Relaxed structures from a DFT study of CH2N adsorbed on Al-terminated RuAl(100)

They can include metastable forms and reference structures, such as a clean host or a free molecule. Learned potentials proposed many of the starting structures, and made any amorphous part.

A slab (Al48CH2NRu36), relaxed in rev-vdW-DF2 with the first 48 atoms held:
88
Lattice="10.7907 0 0 -4.1503 9.9606 0 0 0 25" pbc="T T F"
Al 0 0 6
Al 4.15 0.83 6
Al 8.3 1.66 6
Al 1.66 2.49 6
Al 5.81 3.32 6
Al -0.83 4.15 6
Al 3.32 4.98 6
Al 7.471 5.81 6
Al 0.83 6.64 6
Al 4.98 7.471 6
Al -1.66 8.3 6
Al 2.49 9.131 6
Ru 2.075 0.415 7.496
Ru 6.225 1.245 7.496
Ru -0.415 2.075 7.496
Ru 3.735 2.905 7.496
Ru 7.886 3.735 7.496
Ru 1.245 4.565 7.496
Ru 5.395 5.395 7.496
Ru -1.245 6.225 7.496
Ru 2.905 7.056 7.496
Ru 7.055 7.886 7.496
Ru 0.415 8.716 7.496
Ru 4.565 9.546 7.496
Al 0 0 8.993
Al 4.15 0.83 8.993
Al 8.3 1.66 8.993
Al 1.66 2.49 8.993
Al 5.81 3.32 8.993
Al -0.83 4.15 8.993
Al 3.32 4.98 8.993
Al 7.471 5.81 8.993
Al 0.83 6.64 8.993
Al 4.98 7.471 8.993
Al -1.66 8.3 8.993
Al 2.49 9.131 8.993
Ru 2.075 0.415 10.489
Ru 6.225 1.245 10.489
Ru -0.415 2.075 10.489
Ru 3.735 2.905 10.489
Ru 7.886 3.735 10.489
Ru 1.245 4.565 10.489
Ru 5.395 5.395 10.489
Ru -1.245 6.225 10.489
Ru 2.905 7.056 10.489
Ru 7.055 7.886 10.489
Ru 0.415 8.716 10.489
Ru 4.565 9.546 10.489
Al 10.786 0.002 11.963
Al 4.143 0.829 11.955
Al 8.313 1.671 11.976
Al 1.647 2.493 11.968
Al 5.809 3.359 11.973
Al -0.838 4.143 11.978
Al 3.326 4.989 11.975
Al 7.469 5.785 11.983
Al 0.836 6.644 11.974
Al 4.979 7.467 11.988
Al -1.656 8.296 11.968
Al 2.478 9.118 11.972
Ru 6.221 1.265 13.443
Ru 2.094 0.421 13.496
Ru 3.727 2.916 13.524
Ru 1.241 4.564 13.521
Ru -1.24 6.22 13.531
Ru 2.927 7.08 13.541
Ru 7.047 7.872 13.517
Ru 0.413 8.719 13.544
Ru 4.542 9.55 13.458
Ru -0.442 2.056 13.578
Ru 7.887 3.699 13.579
Ru 5.391 5.423 13.571
Al -4.109 9.942 14.746
Al 4.178 0.845 14.773
Al 1.653 2.482 14.786
Al 5.801 3.308 14.789
Al -0.825 4.148 14.809
Al 3.312 5.006 14.797
Al 7.473 5.805 14.8
Al 0.856 6.644 14.788
Al -1.679 8.302 14.779
Al 8.269 1.57 14.947
Al 2.455 9.164 14.863
Al 4.986 7.51 15.018
N 3.964 9.814 15.781
C 4.796 8.862 16.556
H 5.809 9.308 16.783
H 4.354 8.653 17.547

A slab (Al48CH2NRu36), relaxed in rev-vdW-DF2 with the first 48 atoms held:
88
Lattice="10.7907 0 0 -4.1503 9.9606 0 0 0 25" pbc="T T F"
Al 0 0 6
Al 4.15 0.83 6
Al 8.3 1.66 6
Al 1.66 2.49 6
Al 5.81 3.32 6
Al -0.83 4.15 6
Al 3.32 4.98 6
Al 7.471 5.81 6
Al 0.83 6.64 6
Al 4.98 7.471 6
Al -1.66 8.3 6
Al 2.49 9.131 6
Ru 2.075 0.415 7.496
Ru 6.225 1.245 7.496
Ru -0.415 2.075 7.496
Ru 3.735 2.905 7.496
Ru 7.886 3.735 7.496
Ru 1.245 4.565 7.496
Ru 5.395 5.395 7.496
Ru -1.245 6.225 7.496
Ru 2.905 7.056 7.496
Ru 7.055 7.886 7.496
Ru 0.415 8.716 7.496
Ru 4.565 9.546 7.496
Al 0 0 8.993
Al 4.15 0.83 8.993
Al 8.3 1.66 8.993
Al 1.66 2.49 8.993
Al 5.81 3.32 8.993
Al -0.83 4.15 8.993
Al 3.32 4.98 8.993
Al 7.471 5.81 8.993
Al 0.83 6.64 8.993
Al 4.98 7.471 8.993
Al -1.66 8.3 8.993
Al 2.49 9.131 8.993
Ru 2.075 0.415 10.489
Ru 6.225 1.245 10.489
Ru -0.415 2.075 10.489
Ru 3.735 2.905 10.489
Ru 7.886 3.735 10.489
Ru 1.245 4.565 10.489
Ru 5.395 5.395 10.489
Ru -1.245 6.225 10.489
Ru 2.905 7.056 10.489
Ru 7.055 7.886 10.489
Ru 0.415 8.716 10.489
Ru 4.565 9.546 10.489
Al 0.013 0.019 11.976
Al 4.132 0.829 11.978
Al 8.302 1.683 11.961
Al 1.655 2.483 11.983
Al 5.804 3.337 11.977
Al -0.824 4.133 11.978
Al 3.325 4.987 11.983
Al 7.469 5.787 11.961
Al 0.848 6.641 11.977
Al 4.968 7.451 11.976
Al -1.639 8.31 11.961
Al 2.469 9.121 11.961
Ru 7.065 7.88 13.431
Ru 4.556 9.551 13.431
Ru 6.213 1.253 13.523
Ru 3.731 2.908 13.536
Ru 7.886 3.735 13.53
Ru 1.249 4.563 13.536
Ru -1.233 6.217 13.523
Ru 0.415 8.716 13.53
Ru 2.041 0.402 13.583
Ru -0.414 2.038 13.583
Ru 5.395 5.432 13.582
Ru 2.939 7.069 13.582
Al 4.136 0.823 14.795
Al 8.29 1.634 14.776
Al 1.66 2.49 14.818
Al 5.812 3.336 14.795
Al -0.831 4.134 14.795
Al 3.321 4.981 14.818
Al 7.481 5.836 14.776
Al 0.844 6.648 14.795
Al -1.681 8.281 14.776
Al 2.51 9.15 14.776
Al 5.051 7.577 14.934
Al 6.568 9.851 14.936
N 5.807 8.71 16.397
C 5.804 8.704 17.679
H 5.282 7.923 18.255
H 6.323 9.479 18.266
